Relaxed crystal structures

HfCdB (R-3m), relaxed in r2SCAN:
{"group": "R-3m", "cell": {"a": 3.167, "c": 32.517}, "sites": [["B", "6c", 0, 0, 0.3336], ["Hf", "6c", 0, 0, 0.0514], ["Cd", "6c", 0, 0, 0.2046]]}

Hf3Cd4B4 (R-3m), relaxed in r2SCAN:
{"group": "R-3m", "cell": {"a": 3.164, "c": 57.239}, "sites": [["Hf", "3a", 0, 0, 0], ["Hf", "6c", 0, 0, 0.0595], ["B", "6c", 0, 0, 0.303], ["B", "6c", 0, 0, 0.3639], ["Cd", "6c", 0, 0, 0.2304], ["Cd", "6c", 0, 0, 0.1454]]}

Hf2Hg2B3 (R-3m), relaxed in r2SCAN:
{"group": "R-3m", "cell": {"a": 3.176, "c": 67.759}, "sites": [["Hf", "6c", 0, 0, 0.0257], ["Hf", "6c", 0, 0, 0.0757], ["B", "6c", 0, 0, 0.3333], ["B", "6c", 0, 0, 0.2821], ["B", "6c", 0, 0, 0.3846], ["Hg", "6c", 0, 0, 0.2222], ["Hg", "6c", 0, 0, 0.1481]]}

HfTlB (R-3m), relaxed in r2SCAN:
{"group": "R-3m", "cell": {"a": 3.264, "c": 32.374}, "sites": [["B", "6c", 0, 0, 0.3332], ["Hf", "6c", 0, 0, 0.0501], ["Tl", "6c", 0, 0, 0.2067]]}

Hf3TlB5 (P-6m2), relaxed in r2SCAN:
{"group": "P-6m2", "cell": {"a": 3.165, "c": 25.219}, "sites": [["Hf", "2g", 0, 0, 0.0685], ["Hf", "2g", 0, 0, 0.2064], ["Hf", "2g", 0, 0, 0.3416], ["B", "1c", "1/3", "2/3", 0], ["B", "1e", "2/3", "1/3", 0], ["B", "2h", "1/3", "2/3", 0.1374], ["B", "2i", "2/3", "1/3", 0.1375], ["B", "2h", "1/3", "2/3", 0.2751], ["B", "2i", "2/3", "1/3", 0.2754], ["Tl", "2h", "1/3", "2/3", 0.4421]]}

Hf3PbB5 (P-6m2), relaxed in r2SCAN:
{"group": "P-6m2", "cell": {"a": 3.168, "c": 26.163}, "sites": [["Hf", "2g", 0, 0, 0.066], ["Hf", "2g", 0, 0, 0.1989], ["Hf", "2g", 0, 0, 0.3289], ["B", "1c", "1/3", "2/3", 0], ["B", "1e", "2/3", "1/3", 0], ["B", "2h", "1/3", "2/3", 0.1324], ["B", "2i", "2/3", "1/3", 0.1325], ["B", "2h", "1/3", "2/3", 0.265], ["B", "2i", "2/3", "1/3", 0.2653], ["Pb", "2h", "1/3", "2/3", 0.4316]]}

Hf3B5Bi (P-6m2), relaxed in PBEsol:
{"group": "P-6m2", "cell": {"a": 3.169, "c": 26.248}, "sites": [["Hf", "2g", 0, 0, 0.065], ["Hf", "2g", 0, 0, 0.1957], ["Hf", "2g", 0, 0, 0.3241], ["B", "1c", "1/3", "2/3", 0], ["B", "1e", "2/3", "1/3", 0], ["B", "2h", "1/3", "2/3", 0.1304], ["B", "2i", "2/3", "1/3", 0.1304], ["B", "2h", "1/3", "2/3", 0.2609], ["B", "2i", "2/3", "1/3", 0.2612], ["Bi", "2h", "1/3", "2/3", 0.4213]]}

Hf3B5Bi (P-3m1), no spin, relaxed in r2SCAN:
{"group": "P-3m1", "cell": {"a": 3.182, "c": 26.451}, "sites": [["Hf", "2c", 0, 0, 0.0651], ["Hf", "2c", 0, 0, 0.1961], ["Hf", "2c", 0, 0, 0.3244], ["B", "2d", "1/3", "2/3", 0], ["B", "2d", "1/3", "2/3", 0.1306], ["B", "2d", "1/3", "2/3", 0.8694], ["B", "2d", "1/3", "2/3", 0.2613], ["B", "2d", "1/3", "2/3", 0.7383], ["Bi", "2d", "1/3", "2/3", 0.4211]]}

Hf3PbB5 (R-3m), relaxed in r2SCAN:
{"group": "R-3m", "cell": {"a": 3.168, "c": 79.388}, "sites": [["Hf", "6c", 0, 0, 0.0217], ["Hf", "6c", 0, 0, 0.0656], ["Hf", "6c", 0, 0, 0.1084], ["B", "6c", 0, 0, 0.3333], ["B", "6c", 0, 0, 0.2897], ["B", "6c", 0, 0, 0.377], ["B", "6c", 0, 0, 0.246], ["B", "6c", 0, 0, 0.4208], ["Pb", "6c", 0, 0, 0.1907]]}

Hf3PbB5 (R-3m), relaxed in r2SCAN:
{"group": "R-3m", "cell": {"a": 3.167, "c": 78.501}, "sites": [["Hf", "6c", 0, 0, 0.022], ["Hf", "6c", 0, 0, 0.0663], ["Hf", "6c", 0, 0, 0.1096], ["B", "6c", 0, 0, 0.3333], ["B", "6c", 0, 0, 0.2892], ["B", "6c", 0, 0, 0.3775], ["B", "6c", 0, 0, 0.2449], ["B", "6c", 0, 0, 0.4216], ["Pb", "6c", 0, 0, 0.4771]]}
